Relaxed surfaces of Pd2GaCu5 (P4/mmm)

Miller indices refer to the conventional cell with roughly a = 3.7 Å, c = 7.5 Å. A slab's termination, or an adsorbate's site, needn't be the most stable one. Unless it was free, the lattice is the bulk crystal's, which may come from another functional.

A (001) slab (10 Cu, 2 Ga and 4 Pd atoms), relaxed in r2SCAN with the first 8 atoms held:
16
Lattice="3.6705 0 0 0 3.6705 0 0 0 27.3944" pbc="T T F"
Cu 1.835 0 10.807
Cu 0 1.835 10.807
Pd 0 0 12.734
Ga 1.835 1.835 12.734
Cu 1.835 0 14.661
Cu 0 1.835 14.661
Pd 0 0 16.494
Cu 1.835 1.835 16.494
Cu 1.835 0 7.188
Cu 0 1.835 7.188
Pd 0 0 8.971
Cu 1.835 1.835 8.952
Cu 1.835 0 18.32
Cu 0 1.835 18.32
Pd 0 0 20.223
Ga 1.835 1.835 20.176

A (112) slab (25 Cu, 5 Ga and 10 Pd atoms), relaxed in r2SCAN:
40
Lattice="5.1908 0 0 0 9.138 0 0 0 22.8769" pbc="T T F"
Ga 2.595 6.222 7.08
Cu 0 1.645 7.194
Pd 2.595 1.605 7.194
Cu 1.278 3.843 7.184
Cu 3.913 3.843 7.184
Pd 0 6.153 7.25
Cu 1.318 8.457 7.225
Cu 3.873 8.457 7.225
Pd 0 0.136 9.284
Cu 2.595 0.132 9.295
Cu 1.299 2.388 9.278
Cu 3.892 2.388 9.278
Ga 0 4.718 9.313
Pd 2.595 4.721 9.318
Cu 1.304 7.031 9.347
Cu 3.886 7.031 9.347
Cu 1.295 0.915 11.4
Cu 3.895 0.915 11.4
Pd 0 3.241 11.438
Ga 2.595 3.241 11.438
Cu 0 7.81 11.438
Pd 2.595 7.81 11.438
Cu 1.295 5.567 11.477
Cu 3.895 5.567 11.477
Cu 1.304 8.589 13.53
Cu 3.886 8.589 13.53
Ga 0 1.763 13.564
Pd 2.595 1.76 13.559
Cu 1.299 4.093 13.599
Cu 3.892 4.093 13.599
Pd 0 6.346 13.592
Cu 2.595 6.35 13.582
Pd 0 0.329 15.627
Cu 1.278 2.638 15.693
Cu 3.913 2.638 15.693
Cu 0 4.836 15.683
Pd 2.595 4.876 15.683
Cu 1.318 7.163 15.652
Cu 3.873 7.163 15.652
Ga 2.595 0.259 15.797

A (113) slab (60 Cu, 12 Ga and 24 Pd atoms), relaxed in r2SCAN:
96
Lattice="5.1908 0 0 0 21.6503 0 0 0 25.0986" pbc="T T F"
Ga 0 20.028 7.27
Pd 2.595 19.797 7.355
Cu 1.301 0.449 7.689
Cu 3.889 0.449 7.689
Cu 1.302 11.26 7.736
Cu 3.889 11.26 7.736
Pd 0 2.64 8.103
Cu 2.595 2.677 8.11
Cu 0 13.446 8.091
Pd 2.595 13.449 8.055
Cu 1.319 4.815 8.51
Cu 3.872 4.815 8.51
Cu 1.254 15.597 8.486
Cu 3.936 15.597 8.486
Ga 0 7.13 8.848
Ga 2.595 17.775 8.795
Pd 0 17.964 8.811
Pd 2.595 7.043 9.023
Cu 1.283 9.302 9.352
Cu 3.907 9.302 9.352
Cu 1.294 20.194 9.513
Cu 3.896 20.194 9.513
Cu 2.595 11.522 9.828
Cu 0 0.752 9.878
Pd 2.595 0.769 9.88
Pd 0 11.52 9.869
Cu 1.297 2.971 10.295
Cu 3.894 2.971 10.295
Cu 1.304 13.752 10.266
Cu 3.886 13.752 10.266
Ga 0 16.082 10.692
Pd 0 5.249 10.76
Ga 2.595 5.235 10.791
Pd 2.595 16.041 10.754
Cu 1.287 7.509 11.246
Cu 3.904 7.509 11.246
Cu 1.294 18.311 11.175
Cu 3.897 18.311 11.175
Cu 0 9.684 11.642
Pd 2.595 9.696 11.614
Pd 0 20.529 11.702
Cu 2.595 20.554 11.683
Cu 1.3 1.088 12.095
Cu 3.891 1.088 12.095
Cu 1.299 11.901 12.062
Cu 3.891 11.901 12.062
Pd 0 14.202 12.515
Ga 2.595 14.169 12.545
Pd 2.595 3.339 12.584
Ga 0 3.372 12.554
Cu 1.296 5.64 13.037
Cu 3.895 5.64 13.037
Cu 1.296 16.453 13.004
Cu 3.895 16.453 13.004
Cu 0 18.638 13.415
Pd 2.595 18.663 13.396
Pd 0 7.845 13.484
Cu 2.595 7.857 13.457
Cu 1.309 10.032 13.852
Cu 3.882 10.032 13.852
Cu 1.301 20.88 13.923
Cu 3.889 20.88 13.923
Pd 0 1.5 14.344
Ga 0 12.306 14.307
Pd 2.595 12.292 14.339
Ga 2.595 1.459 14.407
Cu 1.291 3.789 14.833
Cu 3.9 3.789 14.833
Cu 1.299 14.57 14.804
Cu 3.892 14.57 14.804
Pd 2.595 6.021 15.23
Pd 0 16.772 15.218
Cu 2.595 16.789 15.221
Cu 0 6.019 15.271
Cu 1.301 18.997 15.586
Cu 3.89 18.997 15.586
Cu 1.312 8.239 15.747
Cu 3.879 8.239 15.747
Pd 0 10.498 16.075
Ga 2.595 10.411 16.251
Pd 2.595 21.228 16.287
Ga 0 21.416 16.303
Cu 1.341 1.944 16.613
Cu 3.85 1.944 16.613
Cu 1.277 12.726 16.589
Cu 3.914 12.726 16.589
Pd 0 4.092 17.044
Cu 2.595 4.095 17.007
Cu 0 14.864 16.989
Pd 2.595 14.901 16.996
Cu 1.293 6.281 17.362
Cu 3.898 6.281 17.362
Cu 1.294 17.092 17.41
Cu 3.897 17.092 17.41
Pd 0 19.395 17.744
Ga 2.595 19.163 17.828

A (111) slab (50 Cu, 10 Ga and 20 Pd atoms), relaxed in r2SCAN:
80
Lattice="5.1908 0 0 0 15.9116 0 0 0 26.547" pbc="T T F"
Cu 0 2.571 7.235
Pd 2.595 2.607 7.211
Cu 1.319 0.464 7.853
Cu 3.872 0.464 7.853
Cu 1.241 8.395 7.939
Cu 3.95 8.395 7.939
Ga 0 6.198 8.238
Ga 2.595 14.205 8.27
Pd 2.595 6.239 8.442
Pd 0 14.196 8.482
Cu 1.279 4.025 8.89
Cu 3.912 4.025 8.89
Cu 1.29 11.969 8.952
Cu 3.901 11.969 8.952
Pd 2.595 9.832 9.549
Cu 0 9.874 9.523
Pd 0 1.851 9.622
Cu 2.595 1.871 9.612
Cu 1.293 7.663 10.27
Cu 3.898 7.663 10.27
Cu 1.308 15.61 10.269
Cu 3.883 15.61 10.269
Pd 0 5.403 10.799
Ga 2.595 5.39 10.803
Ga 0 13.361 10.833
Pd 2.595 13.357 10.816
Cu 1.296 3.176 11.421
Cu 3.894 3.176 11.421
Cu 1.297 11.119 11.401
Cu 3.894 11.119 11.401
Cu 2.595 8.981 12.042
Cu 0 1.022 12.061
Pd 2.595 1.028 12.065
Pd 0 8.981 12.051
Cu 1.298 6.804 12.659
Cu 3.893 6.804 12.659
Cu 1.302 14.761 12.681
Cu 3.889 14.761 12.681
Ga 0 4.569 13.274
Pd 2.595 4.569 13.274
Pd 0 12.525 13.274
Ga 2.595 12.525 13.274
Cu 1.298 2.334 13.888
Cu 3.893 2.334 13.888
Cu 1.302 10.288 13.866
Cu 3.889 10.288 13.866
Pd 0 0.157 14.496
Cu 2.595 0.157 14.505
Cu 0 8.116 14.486
Pd 2.595 8.11 14.482
Cu 1.296 5.962 15.126
Cu 3.894 5.962 15.126
Cu 1.297 13.931 15.146
Cu 3.894 13.931 15.146
Pd 0 3.735 15.748
Ga 2.595 3.748 15.744
Ga 0 11.689 15.714
Pd 2.595 11.693 15.731
Cu 1.293 1.475 16.277
Cu 3.898 1.475 16.277
Cu 1.308 9.439 16.278
Cu 3.883 9.439 16.278
Pd 0 7.287 16.925
Cu 2.595 7.267 16.935
Cu 0 15.175 17.025
Pd 2.595 15.218 16.998
Cu 1.29 13.08 17.595
Cu 3.901 13.08 17.595
Cu 1.279 5.113 17.657
Cu 3.912 5.113 17.657
Pd 2.595 2.899 18.105
Pd 0 10.854 18.065
Ga 0 2.94 18.309
Ga 2.595 10.845 18.278
Cu 1.241 0.743 18.608
Cu 3.95 0.743 18.608
Cu 1.319 8.675 18.694
Cu 3.872 8.675 18.694
Pd 2.595 6.531 19.336
Cu 0 6.568 19.312
